Relaxed surfaces of Mo2Nb3Ge3C (P63/mcm)

Miller indices refer to the conventional cell with roughly a = 7.5 Å, c = 5.3 Å. A slab's termination, or an adsorbate's site, needn't be the most stable one. Unless it was free, the lattice is the bulk crystal's, which may come from another functional.

A (10-10) slab (4 C, 12 Ge, 8 Mo and 12 Nb atoms), relaxed in r2SCAN:
36
Lattice="5.3395 0 0 0 7.5626 0 0 0 26.6583" pbc="T T F"
Ge 4.005 1.626 7.335
Ge 1.335 5.937 7.335
Mo 0 3.781 7.963
Mo 2.67 3.781 7.963
Nb 1.335 0.911 8.478
Nb 4.005 6.651 8.478
C 0 0 10.013
C 2.67 0 10.013
Nb 4.005 1.733 10.07
Ge 1.335 3.098 10.07
Ge 4.005 4.465 10.07
Nb 1.335 5.829 10.07
Nb 1.335 0.882 11.532
Nb 4.005 6.681 11.532
Mo 0 3.781 12.247
Mo 2.67 3.781 12.247
Ge 4.005 1.54 12.724
Ge 1.335 6.023 12.724
Ge 1.335 2.241 13.935
Ge 4.005 5.321 13.935
Mo 0 0 14.411
Mo 2.67 0 14.411
Nb 4.005 2.9 15.127
Nb 1.335 4.663 15.127
Ge 4.005 0.683 16.588
Nb 1.335 2.048 16.589
C 0 3.781 16.645
C 2.67 3.781 16.645
Nb 4.005 5.515 16.589
Ge 1.335 6.879 16.588
Nb 4.005 2.87 18.18
Nb 1.335 4.693 18.18
Mo 0 0 18.695
Mo 2.67 0 18.695
Ge 1.335 2.155 19.324
Ge 4.005 5.407 19.324

A (11-20) slab (6 C, 18 Ge, 12 Mo and 18 Nb atoms), relaxed in r2SCAN:
54
Lattice="5.3395 0 0 0 13.0988 0 0 0 25.8478" pbc="T T F"
Nb 4.005 0 7.579
Ge 4.005 2.664 7.593
Ge 4.005 10.435 7.593
Nb 1.335 1.657 8.358
Ge 4.005 6.549 8.408
Nb 1.335 11.442 8.358
C 0.025 0 9.117
C 2.644 0 9.117
Mo 0.013 4.326 9.156
Mo 2.657 4.326 9.156
Mo 0.013 8.772 9.156
Mo 2.657 8.772 9.156
Ge 1.335 6.549 9.513
Nb 4.005 1.524 10.075
Nb 4.005 11.575 10.075
Ge 1.335 2.682 10.725
Ge 1.335 10.416 10.725
Nb 1.335 0 10.841
Nb 4.005 6.549 11.168
Ge 4.005 3.897 11.374
Ge 4.005 9.202 11.374
Nb 1.335 5.034 12.037
Nb 1.335 8.064 12.037
Ge 4.005 0 12.242
Mo 0 2.187 12.924
Mo 2.67 2.187 12.924
C 0 6.549 12.924
C 2.67 6.549 12.924
Mo 0 10.912 12.924
Mo 2.67 10.912 12.924
Ge 1.335 0 13.606
Nb 4.005 5.034 13.811
Nb 4.005 8.064 13.811
Ge 1.335 3.897 14.474
Ge 1.335 9.202 14.474
Nb 1.335 6.549 14.68
Nb 4.005 0 15.007
Ge 4.005 2.682 15.123
Ge 4.005 10.416 15.123
Nb 1.335 1.524 15.773
Nb 1.335 11.575 15.773
Ge 4.005 6.549 16.334
C 2.695 0 16.73
C 5.314 0 16.73
Mo 2.682 4.326 16.692
Mo 5.327 4.326 16.692
Mo 2.682 8.772 16.692
Mo 5.327 8.772 16.692
Ge 1.335 6.549 17.44
Nb 4.005 1.657 17.49
Nb 4.005 11.442 17.49
Nb 1.335 0 18.268
Ge 1.335 2.664 18.255
Ge 1.335 10.435 18.255

A (0001) slab (8 C, 24 Ge, 16 Mo and 24 Nb atoms), relaxed in r2SCAN:
72
Lattice="7.5626 0 0 0 13.0988 0 0 0 25.459" pbc="T T F"
C 0.092 0.001 7.719
Mo 0.002 4.441 7.804
Mo 3.788 10.887 7.803
Ge 2.369 3.875 8.444
Ge 6.712 6.723 8.353
Ge 2.134 9.095 8.439
Ge 5.972 2.635 8.498
Ge 6.129 10.379 8.523
Ge 3.171 0.107 8.554
Nb 0.879 1.548 8.8
Nb 0.962 11.603 8.798
Nb 5.884 13.061 8.791
Nb 4.748 4.953 9.039
Nb 1.787 6.516 9.044
Nb 4.64 8.206 9.036
Mo 3.81 2.223 9.885
Mo 7.549 8.7 9.883
C 3.717 6.546 10.018
Mo 0.014 4.367 10.112
Mo 3.78 10.924 10.109
C 0.041 0.01 10.171
Ge 4.485 13.096 11.328
Nb 1.79 0.002 11.44
Nb 6.703 1.521 11.447
Ge 1.556 2.691 11.353
Ge 5.359 3.862 11.419
Nb 2.886 5.003 11.406
Nb 5.534 6.564 11.384
Nb 2.859 8.089 11.398
Ge 5.32 9.265 11.414
Ge 1.562 10.415 11.352
Nb 6.696 11.584 11.443
Ge 0.634 6.537 11.456
Mo 3.792 2.167 12.552
Mo 7.55 8.757 12.557
C 3.775 6.556 12.683
C 0.007 13.092 12.776
Mo 7.552 4.382 12.907
Mo 3.794 10.891 12.902
Ge 3.147 0.013 14.003
Ge 5.985 2.687 14.04
Nb 4.641 5.029 14.012
Nb 1.991 6.548 14.019
Nb 4.648 8.064 14.016
Ge 6.024 10.383 14.045
Nb 0.895 1.546 14.053
Ge 2.225 3.858 14.106
Ge 6.858 6.552 14.131
Ge 2.22 9.234 14.107
Nb 0.922 11.559 14.061
Nb 5.81 13.084 14.075
Mo 3.768 2.183 15.347
C 3.74 6.539 15.289
C 0.064 0.003 15.442
Mo 0.001 8.724 15.35
Mo 7.534 4.326 15.574
Mo 3.795 10.948 15.576
Nb 1.994 0.033 16.415
Nb 6.596 1.596 16.42
Nb 6.704 11.443 16.423
Nb 2.902 5.001 16.659
Nb 5.46 6.588 16.668
Nb 2.819 8.046 16.661
Ge 0.61 6.443 16.905
Ge 5.215 9.27 16.936
Ge 1.412 2.674 17.015
Ge 5.372 3.915 16.961
Ge 1.648 10.554 17.02
Ge 4.632 12.925 17.106
Mo 3.779 2.109 17.655
C 3.689 6.548 17.74
Mo 7.556 8.762 17.656

A (11-22) slab (10 C, 30 Ge, 20 Mo and 30 Nb atoms), relaxed in r2SCAN:
90
Lattice="9.2576 0 0 0 13.0988 0 0 0 24.8718" pbc="T T F"
Ge 0.373 0 7.424
Ge 8.798 3.895 7.754
Ge 8.798 9.204 7.754
C 6.3 0 7.95
Nb 4.888 1.581 7.973
Ge 3.57 3.892 7.961
C 1.593 6.549 8.043
Ge 3.57 9.207 7.961
Nb 4.888 11.518 7.973
Mo 1.543 2.241 8.171
Mo 6.234 4.166 8.182
Mo 6.234 8.933 8.182
Mo 1.543 10.858 8.171
Ge 2.813 0 8.253
Nb 3.671 6.549 8.302
Nb 8.839 6.549 8.281
Nb 7.765 1.492 8.672
Nb 7.765 11.607 8.672
Ge 6.296 6.549 9.302
Nb 1.627 4.966 9.615
Nb 1.627 8.133 9.615
Mo 3.111 2.177 10.172
Ge 5.767 2.657 10.19
Mo 7.71 4.4 10.212
Mo 7.71 8.699 10.212
Ge 5.767 10.442 10.19
Mo 3.111 10.922 10.172
Nb 0.784 0 10.35
Nb 5.591 0 10.301
C 7.78 0 10.259
C 3.096 6.549 10.291
Ge 0.464 2.683 10.452
Ge 0.464 10.416 10.452
Nb 4.595 5.004 10.86
Nb 4.595 8.095 10.86
Ge 9.094 6.549 10.97
Ge 3.272 0 11.666
Nb 7.79 1.529 11.861
Nb 7.79 11.57 11.861
Ge 2.594 3.874 12.199
Ge 2.594 9.224 12.199
Nb 2.438 6.549 12.348
C 0 0 12.436
Mo 4.629 2.158 12.436
Mo 0 4.379 12.436
C 4.629 6.549 12.436
Mo 0 8.72 12.436
Mo 4.629 10.941 12.436
Nb 6.819 6.549 12.524
Ge 6.663 3.874 12.673
Ge 6.663 9.224 12.673
Nb 1.468 1.529 13.011
Nb 1.468 11.57 13.011
Ge 5.986 0 13.206
Ge 0.164 6.549 13.902
Nb 4.662 5.004 14.012
Nb 4.662 8.095 14.012
Ge 8.794 2.683 14.42
Ge 8.794 10.416 14.42
Nb 8.473 0 14.522
C 1.478 0 14.613
Nb 3.667 0 14.571
C 6.162 6.549 14.58
Mo 6.146 2.177 14.7
Ge 3.49 2.657 14.682
Mo 1.547 4.4 14.66
Mo 1.547 8.699 14.66
Ge 3.49 10.442 14.682
Mo 6.146 10.922 14.7
Nb 7.631 4.966 15.257
Nb 7.631 8.133 15.257
Ge 2.962 6.549 15.57
Nb 1.492 1.492 16.2
Nb 1.492 11.607 16.2
Ge 6.445 0 16.619
Nb 0.419 6.549 16.591
Nb 5.586 6.549 16.57
Mo 7.714 2.241 16.7
Mo 3.024 4.166 16.69
Mo 3.024 8.933 16.69
Mo 7.714 10.858 16.7
C 7.664 6.549 16.829
C 2.958 0 16.922
Nb 4.369 1.581 16.898
Ge 5.688 3.892 16.911
Ge 5.688 9.207 16.911
Nb 4.369 11.518 16.898
Ge 0.46 3.895 17.117
Ge 0.46 9.204 17.117
Ge 8.885 0 17.447

A (21-30) slab (10 C, 30 Ge, 20 Mo and 30 Nb atoms), relaxed in r2SCAN:
90
Lattice="5.3395 0 0 0 20.0088 0 0 0 28.71" pbc="T T F"
Ge 4.005 2.379 7.435
Nb 4.005 19.744 7.91
Nb 1.335 1.501 8.371
Ge 4.005 17.137 8.419
Mo 0.021 4.26 8.698
Mo 2.649 4.26 8.698
Ge 1.335 6.508 8.749
Nb 1.335 18.277 8.993
C 0.024 0.016 9.433
C 2.646 0.016 9.433
Ge 4.005 9.513 9.782
Ge 4.005 13.481 9.924
Nb 4.005 1.663 10.093
Nb 4.005 6.77 10.068
Mo 0.018 15.799 10.264
Mo 2.652 15.799 10.264
Ge 1.335 2.942 10.515
Nb 1.335 8.525 10.645
Nb 4.005 18.7 10.655
Ge 4.005 4.216 10.91
Mo 0.007 11.399 11.005
Mo 2.663 11.399 11.005
Ge 1.335 13.662 11.005
Nb 1.335 0.344 11.138
Nb 1.335 5.504 11.311
Ge 1.335 17.703 11.517
C 2.671 7.161 11.804
C 5.338 7.161 11.804
Nb 4.005 8.785 12.392
Ge 4.005 16.62 12.37
Ge 4.005 0.577 12.517
Nb 4.005 13.971 12.631
Mo 2.672 2.849 12.761
Mo 5.337 2.849 12.761
Ge 1.335 10.064 12.828
Nb 4.005 5.833 12.979
Nb 1.335 15.625 13.221
Ge 4.005 11.389 13.264
Nb 1.335 7.493 13.514
Mo 0.001 18.574 13.607
Mo 2.669 18.574 13.607
Nb 1.335 12.638 13.735
Ge 1.335 0.841 13.864
Ge 1.335 4.821 13.879
C 0 14.292 14.355
C 2.67 14.292 14.355
Ge 4.005 3.754 14.831
Ge 4.005 7.734 14.846
Nb 4.005 15.946 14.975
Mo 2.671 10.01 15.103
Mo 5.338 10.01 15.103
Nb 4.005 1.082 15.196
Ge 1.335 17.195 15.446
Nb 4.005 12.959 15.489
Nb 1.335 2.742 15.731
Mo 0.002 5.726 15.949
Mo 2.667 5.726 15.949
Ge 4.005 18.52 15.882
Nb 1.335 14.613 16.079
Ge 1.335 7.998 16.193
Ge 1.335 11.964 16.34
Nb 1.335 19.799 16.318
C 0.001 1.415 16.906
C 2.669 1.415 16.906
Ge 4.005 10.881 17.193
Nb 4.005 3.071 17.399
Nb 4.005 8.231 17.572
Ge 4.005 14.922 17.705
Mo 2.676 17.185 17.705
Mo 5.333 17.185 17.705
Ge 1.335 4.36 17.8
Nb 4.005 0.051 18.065
Nb 1.335 9.884 18.055
Ge 4.005 5.634 18.195
Mo 2.688 12.785 18.446
Mo 5.321 12.785 18.446
Nb 1.335 1.806 18.642
Nb 1.335 6.912 18.617
Ge 1.335 15.103 18.786
Ge 1.335 19.071 18.928
C 2.693 8.56 19.277
C 5.316 8.56 19.277
Nb 4.005 10.307 19.717
Ge 4.005 2.068 19.961
Mo 2.691 4.315 20.012
Mo 5.318 4.315 20.012
Nb 4.005 7.074 20.339
Ge 1.335 11.447 20.291
Nb 1.335 8.84 20.8
Ge 1.335 6.196 21.275
